Relaxed structures from a DFT study of the gas-phase reaction Hf(CH3)2Cp2 + SiH(OSiH3)3 → Hf(Si(OSiH3)3)(CH3)2Cp + CpH; second reactant: a molecular model of a hydride, surface modeled: silica

They can include metastable forms and fragments. Learned potentials proposed many of the starting structures.

A free molecule (7 C, 20 H, 1 Hf, 3 O and 4 Si atoms, singlet), relaxed in ωB97X-D3(BJ):
35
pbc="F F F"
Hf 0.99 1.405 0.179
C 0.8 2.792 -1.537
H 1.208 3.808 -1.396
H 1.35 2.332 -2.382
H -0.252 2.902 -1.859
C 3.137 0.893 0.364
H 3.435 0.47 -0.618
H 3.342 0.121 1.126
H 3.81 1.745 0.564
C 0.359 3.162 1.799
H 0.681 4.182 1.587
C 1.091 2.189 2.538
H 2.074 2.33 2.987
C 0.325 1.001 2.565
H 0.623 0.054 3.017
C -0.879 1.23 1.847
H -1.687 0.513 1.7
C -0.859 2.571 1.383
H -1.632 3.053 0.784
Si 0.721 -3.221 -2.172
H 2.037 -3.515 -1.548
H -0.289 -4.167 -1.627
H 0.822 -3.41 -3.64
O 0.286 -1.662 -1.89
Si -0.29 -0.889 -0.54
O -0.228 -2.022 0.675
Si -1.411 -2.878 1.422
H -0.768 -3.922 2.258
H -2.322 -3.524 0.442
H -2.214 -1.984 2.301
O -1.91 -0.658 -0.832
Si -2.859 -1.123 -2.091
H -2.683 -2.567 -2.393
H -4.272 -0.875 -1.707
H -2.538 -0.333 -3.308

The products' complex (12 C, 26 H, 1 Hf, 3 O and 4 Si atoms, singlet), relaxed in ωB97X-D3(BJ):
46
pbc="F F F"
Hf 0.445 1.283 -0.12
C -0.076 1.804 -2.211
H 0.488 1.11 -2.865
H 0.269 2.827 -2.453
H -1.14 1.739 -2.489
C 2.587 1.923 -0.376
H 2.533 2.957 -0.768
H 3.211 1.961 0.532
H 3.122 1.33 -1.14
C -1.317 2.976 0.327
H -1.811 3.438 -0.526
C -0.119 3.426 0.945
H 0.473 4.29 0.643
C 0.183 2.545 2.015
H 1.053 2.607 2.668
C -0.824 1.548 2.051
H -0.883 0.715 2.751
C -1.75 1.812 1.01
H -2.635 1.22 0.776
C 1.455 -0.794 1.758
H 0.398 -1.048 1.862
C 2.302 -0.205 2.814
H 1.933 0.137 3.784
C 3.581 -0.178 2.387
H 4.443 0.199 2.942
C 3.666 -0.774 1.009
H 4.238 -1.722 1.034
C 2.232 -1.085 0.679
H 1.898 -1.591 -0.231
Si -2.93 -0.633 -2.947
H -3.453 0.732 -3.218
H -4.024 -1.614 -3.168
H -1.819 -0.92 -3.891
O -2.422 -0.723 -1.396
Si -1.002 -0.998 -0.568
H 4.169 -0.127 0.275
O -0.22 -2.198 -1.42
Si -0.666 -3.699 -1.906
H 0.387 -4.231 -2.807
H -1.96 -3.655 -2.639
H -0.814 -4.611 -0.741
O -1.574 -1.743 0.817
Si -3.064 -2.36 1.115
H -4.072 -1.275 1.248
H -3.496 -3.29 0.038
H -2.998 -3.106 2.399
